Relaxed surfaces of La7Pd3 (P63mc)

Miller indices refer to the conventional cell with roughly a = 10.4 Å, c = 6.6 Å. A slab's termination, or an adsorbate's site, needn't be the most stable one. Unless it was free, the lattice is the bulk crystal's, which may come from another functional.

A (0001) slab (28 La and 12 Pd atoms), relaxed in RPBE with the first 20 atoms held:
40
Lattice="10.5239 0 0 -5.2619 9.114 0 0 0 27.4483" pbc="T T F"
La -1.99 4.927 6.654
La 1.99 4.927 6.654
La 0 8.374 6.654
La 5.262 3.038 7.124
La 2.043 1.18 8.144
La 8.481 1.18 8.144
La 5.262 6.755 8.144
Pd 0 3.467 8.325
Pd -2.259 7.38 8.325
Pd 2.259 7.38 8.325
La 0 6.076 9.923
La 5.262 0.693 10.011
La 3.231 4.211 10.011
La 7.293 4.211 10.011
La 0 2.291 11.326
La -3.277 7.968 11.326
La 3.277 7.968 11.326
Pd 2.969 1.714 11.673
Pd 7.554 1.714 11.673
Pd 5.262 5.685 11.673
La 5.262 3.038 13.316
La -2.051 4.892 13.381
La 2.051 4.892 13.381
La 0 8.445 13.381
La 2.003 1.156 14.687
La 8.521 1.156 14.687
La 5.262 6.801 14.687
Pd 0 3.457 15.1
Pd -2.268 7.386 15.1
Pd 2.268 7.386 15.1
La 0 6.076 16.53
La 5.262 0.73 16.704
La 3.264 4.192 16.704
La 7.26 4.192 16.704
La 0 2.328 17.93
La -3.246 7.95 17.93
La 3.246 7.95 17.93
Pd 2.771 1.6 17.984
Pd 7.753 1.6 17.984
Pd 5.262 5.914 17.984

A (0001) slab (28 La and 12 Pd atoms), relaxed in RPBE with the first 20 atoms held:
40
Lattice="10.5239 0 0 -5.2619 9.114 0 0 0 27.4483" pbc="T T F"
Pd 2.766 1.597 6.986
Pd 7.758 1.597 6.986
La 0 2.331 7.032
Pd 5.262 5.921 6.986
La -3.243 7.948 7.032
La 3.243 7.948 7.032
La 5.262 0.731 8.263
La 3.264 4.191 8.263
La 7.26 4.191 8.263
La 0 6.076 8.464
Pd 0 3.429 9.923
Pd -2.292 7.4 9.923
Pd 2.292 7.4 9.923
La 1.984 1.146 10.27
La 8.539 1.146 10.27
La 5.262 6.822 10.27
La -2.031 4.903 11.584
La 2.031 4.903 11.584
La 0 8.421 11.584
La 5.262 3.038 11.673
Pd 2.946 1.701 13.301
Pd 7.578 1.701 13.301
Pd 5.262 5.712 13.301
La 0 2.312 13.596
La -3.259 7.958 13.596
La 3.259 7.958 13.596
La 5.262 0.71 14.972
La 3.245 4.202 14.972
La 7.278 4.202 14.972
La 0 6.076 15.143
Pd 0 3.461 16.67
Pd -2.264 7.383 16.67
Pd 2.264 7.383 16.67
La 2.036 1.175 16.8
La 8.488 1.175 16.8
La 5.262 6.764 16.8
La 5.262 3.038 17.83
La -1.999 4.922 18.342
La 1.999 4.922 18.342
La 0 8.384 18.342

A (0001) slab with H added as an adsorbate (1 H, 28 La and 12 Pd atoms), relaxed in RPBE with the first 20 atoms held:
41
Lattice="10.5239 0 0 -5.2619 9.114 0 0 0 27.4483" pbc="T T F"
Pd 2.766 1.597 6.986
Pd 7.758 1.597 6.986
La 0 2.331 7.032
Pd 5.262 5.921 6.986
La -3.243 7.948 7.032
La 3.243 7.948 7.032
La 5.262 0.731 8.263
La 3.264 4.191 8.263
La 7.26 4.191 8.263
La 0 6.076 8.464
Pd 0 3.429 9.923
Pd -2.292 7.4 9.923
Pd 2.292 7.4 9.923
La 1.984 1.146 10.27
La 8.539 1.146 10.27
La 5.262 6.822 10.27
La -2.031 4.903 11.584
La 2.031 4.903 11.584
La 0 8.421 11.584
La 5.262 3.038 11.673
Pd 2.953 1.705 13.313
Pd 7.573 1.706 13.311
Pd 5.264 5.706 13.311
La -0.001 2.304 13.594
La -3.267 7.961 13.594
La 3.262 7.96 13.593
La 5.263 0.71 14.987
La 3.247 4.203 14.987
La 7.281 4.204 14.991
La 0.001 6.076 15.131
Pd 0.004 3.443 16.666
Pd -2.278 7.396 16.666
Pd 2.279 7.392 16.665
La 2.053 1.185 16.799
La 8.471 1.186 16.804
La 5.263 6.743 16.804
La 5.261 3.038 17.91
La -1.894 4.983 18.399
La 1.901 4.982 18.4
La 0.003 8.269 18.4
H 0.006 6.079 19.613

A (0001) slab with H added as an adsorbate (1 H, 28 La and 12 Pd atoms), relaxed in RPBE with the first 20 atoms held:
41
Lattice="10.5239 0 0 -5.2619 9.114 0 0 0 27.4483" pbc="T T F"
Pd 2.766 1.597 6.986
Pd 7.758 1.597 6.986
La 0 2.331 7.032
Pd 5.262 5.921 6.986
La -3.243 7.948 7.032
La 3.243 7.948 7.032
La 5.262 0.731 8.263
La 3.264 4.191 8.263
La 7.26 4.191 8.263
La 0 6.076 8.464
Pd 0 3.429 9.923
Pd -2.292 7.4 9.923
Pd 2.292 7.4 9.923
La 1.984 1.146 10.27
La 8.539 1.146 10.27
La 5.262 6.822 10.27
La -2.031 4.903 11.584
La 2.031 4.903 11.584
La 0 8.421 11.584
La 5.262 3.038 11.673
Pd 2.939 1.705 13.322
Pd 7.576 1.705 13.294
Pd 5.273 5.71 13.316
La -0.006 2.302 13.606
La -3.248 7.954 13.583
La 3.274 7.959 13.594
La 5.271 0.705 14.972
La 3.237 4.219 14.97
La 7.288 4.191 14.982
La 0.012 6.07 15.134
Pd 2.294 7.332 16.632
Pd 0.002 3.479 16.677
Pd -2.244 7.428 16.663
La 2.028 1.192 16.794
La 5.276 6.787 16.789
La 8.429 1.182 16.919
La 5.343 2.945 17.887
La 2.002 4.943 18.347
La -1.971 5.011 18.314
La 0.116 8.453 18.38
H 6.816 1.259 18.779

A (0001) slab with H added as an adsorbate (1 H, 28 La and 12 Pd atoms), relaxed in RPBE with the first 20 atoms held:
41
Lattice="10.5239 0 0 -5.2619 9.114 0 0 0 27.4483" pbc="T T F"
La -1.99 4.927 6.654
La 1.99 4.927 6.654
La 0 8.374 6.654
La 5.262 3.038 7.124
La 2.043 1.18 8.144
La 8.481 1.18 8.144
La 5.262 6.755 8.144
Pd 0 3.467 8.325
Pd -2.259 7.38 8.325
Pd 2.259 7.38 8.325
La 0 6.076 9.923
La 5.262 0.693 10.011
La 3.231 4.211 10.011
La 7.293 4.211 10.011
La 0 2.291 11.326
La -3.277 7.968 11.326
La 3.277 7.968 11.326
Pd 2.969 1.714 11.673
Pd 7.554 1.714 11.673
Pd 5.262 5.685 11.673
La 5.262 3.038 13.303
La -2.048 4.894 13.382
La 2.048 4.894 13.382
La 0 8.44 13.382
La 1.985 1.146 14.71
La 8.539 1.146 14.71
La 5.262 6.822 14.71
Pd 0 3.46 15.123
Pd -2.266 7.384 15.123
Pd 2.266 7.384 15.123
La 0 6.076 16.507
La 5.262 0.729 16.663
La 3.262 4.193 16.663
La 7.262 4.193 16.663
Pd 2.836 1.638 17.976
Pd 7.687 1.638 17.976
La 0 2.208 18.01
Pd 5.262 5.839 17.976
La -3.35 8.01 18.01
La 3.35 8.01 18.01
H 0 0 18.987

A (0001) slab with H added as an adsorbate (1 H, 28 La and 12 Pd atoms), relaxed in RPBE with the first 20 atoms held:
41
Lattice="10.5239 0 0 -5.2619 9.114 0 0 0 27.4483" pbc="T T F"
La -1.99 4.927 6.654
La 1.99 4.927 6.654
La 0 8.374 6.654
La 5.262 3.038 7.124
La 2.043 1.18 8.144
La 8.481 1.18 8.144
La 5.262 6.755 8.144
Pd 0 3.467 8.325
Pd -2.259 7.38 8.325
Pd 2.259 7.38 8.325
La 0 6.076 9.923
La 5.262 0.693 10.011
La 3.231 4.211 10.011
La 7.293 4.211 10.011
La 0 2.291 11.326
La -3.277 7.968 11.326
La 3.277 7.968 11.326
Pd 2.969 1.714 11.673
Pd 7.554 1.714 11.673
Pd 5.262 5.685 11.673
La 5.257 3.058 13.287
La -2.037 4.877 13.571
La 1.997 4.831 13.695
La -0.029 8.551 13.682
La 8.684 1.137 14.526
La 5.267 6.866 14.464
La 2.005 1.104 14.654
Pd 2.257 7.431 15.019
Pd -2.318 7.4 15.268
Pd -0.083 3.376 15.516
Pd 3.789 5.275 16.303
Pd 6.634 0.791 16.433
La 6.428 3.854 16.582
La -0.19 6.045 16.805
Pd 0.444 0.658 17.199
La 4.321 0.455 17.733
La 2.293 3.412 17.653
La 3.123 7.853 17.81
La -3.652 7.207 17.872
H -2.348 4.911 18.015
La -1.413 2.547 18.101
